Relaxed structures: Zn0.125Cd0.875Se/Zn0.0625Cd0.5625Mg0.375Se on Zn0.25Cd0.75Se(001)

Each layer is strained to the substrate's lattice, and an alloy is one quasirandom cell.

Bulk Zn0.0625Cd0.5625Mg0.375Se, strained in its (001) plane (9 Cd, 6 Mg, 16 Se and 1 Zn atoms), relaxed in r2SCAN+rVV10:
32
Lattice="8.4825 0 0 0 8.4825 0 0 0 12.0797" pbc="T T T"
Cd 4.198 4.229 0.75
Cd 0.044 0.013 0.782
Mg 4.213 0.026 0.753
Cd 0.037 4.222 0.767
Se 6.31 0 2.213
Se 2.187 0.117 2.338
Se 6.355 4.24 2.267
Se 2.122 4.126 2.394
Zn 2.14 2.103 3.811
Cd 6.345 2.102 3.813
Cd 2.142 6.379 3.789
Cd 6.342 6.378 3.803
Se 0.115 2.065 5.226
Se 4.127 2.118 5.286
Se 0.005 6.417 5.33
Se 4.237 6.362 5.393
Mg 0.033 0.027 6.793
Mg 4.205 0.023 6.789
Cd 0.048 4.212 6.782
Mg 4.211 4.216 6.782
Se 6.359 0.008 8.184
Se 6.318 4.234 8.239
Se 2.119 0.001 8.3
Se 2.185 4.239 8.353
Mg 2.127 2.109 9.775
Cd 6.343 2.103 9.796
Mg 2.127 6.373 9.778
Cd 6.341 6.379 9.802
Se 0.05 2.115 11.261
Se 4.178 2.07 11.305
Se 0.056 6.362 11.289
Se 4.169 6.42 11.336

A superlattice of the two layers (35 Cd, 7 Mg, 48 Se and 6 Zn atoms), relaxed in r2SCAN:
96
Lattice="8.4825 0 0 0 8.4825 0 0 0 36.5353" pbc="T T T"
Cd 8.469 4.196 0.743
Cd 4.261 0.056 0.791
Zn 8.478 0.059 0.783
Cd 4.261 4.182 0.772
Se 2.012 0.016 2.193
Se 6.481 0.142 2.263
Se 2.118 4.233 2.287
Se 6.372 4.109 2.358
Cd 6.383 6.39 3.732
Cd 2.111 2.097 3.816
Zn 6.393 2.102 3.791
Cd 2.103 6.392 3.781
Se 4.367 2.108 5.224
Se 8.372 2.12 5.261
Se 4.255 6.367 5.307
Se 8.471 6.361 5.343
Cd 4.262 0.021 6.856
Cd 8.464 0.023 6.867
Cd 4.265 4.215 6.859
Cd 8.466 4.217 6.875
Se 2.122 0.007 8.413
Se 2.119 4.238 8.439
Se 6.362 8.482 8.448
Se 6.369 4.242 8.472
Cd 2.09 2.108 10.014
Cd 6.39 2.106 10.024
Cd 2.087 6.38 10.023
Cd 6.387 6.376 10.031
Se 4.24 2.123 11.536
Se 8.481 2.02 11.641
Se 4.244 6.359 11.561
Se 8.469 6.475 11.666
Cd 4.275 0.013 13.112
Zn 8.458 0.023 13.092
Cd 4.28 4.228 13.113
Cd 8.454 4.236 13.107
Se 2.008 8.481 14.486
Se 6.48 0.098 14.603
Se 2.127 4.249 14.618
Se 6.365 4.144 14.734
Cd 2.118 2.082 16.109
Zn 6.385 2.086 16.095
Cd 2.112 6.406 16.115
Cd 6.376 6.4 16.141
Se 4.363 2.037 17.532
Se 8.377 2.107 17.547
Se 0.021 6.367 17.713
Se 4.227 6.43 17.699
Cd 4.236 4.18 19.108
Mg 4.246 0.05 19.15
Cd 0.014 0.054 19.211
Cd 0.011 4.18 19.183
Se 6.296 0.008 20.662
Se 2.198 0.14 20.709
Se 6.344 4.227 20.704
Se 2.144 4.1 20.752
Cd 2.145 6.374 22.145
Zn 2.145 2.104 22.216
Cd 6.338 6.372 22.228
Cd 6.34 2.103 22.261
Se 0.128 2.06 23.648
Se 4.112 2.115 23.714
Se 0.026 6.417 23.727
Se 4.213 6.362 23.794
Mg 0.045 0.016 25.208
Mg 4.19 0.015 25.198
Cd 0.051 4.217 25.195
Mg 4.194 4.222 25.185
Se 6.354 0.008 26.579
Se 6.303 4.235 26.635
Se 2.122 8.481 26.717
Se 2.187 4.24 26.769
Mg 2.136 2.107 28.182
Cd 6.327 2.104 28.201
Mg 2.135 6.374 28.188
Cd 6.327 6.379 28.204
Se 0.051 2.122 29.648
Se 4.169 2.069 29.735
Se 0.055 6.359 29.671
Se 4.163 6.412 29.758
Cd 0.047 0.012 31.238
Cd 0.039 4.227 31.24
Mg 4.199 0.013 31.254
Cd 4.185 4.229 31.278
Se 6.319 8.479 32.667
Se 2.165 0.101 32.829
Se 6.374 4.248 32.762
Se 2.087 4.143 32.922
Zn 2.089 2.085 34.301
Cd 6.387 2.085 34.279
Cd 2.086 6.398 34.343
Cd 6.39 6.401 34.285
Se 4.137 2.113 35.673
Se 0.098 2 35.776
Se 4.267 6.365 35.836
Se 8.451 6.494 35.937
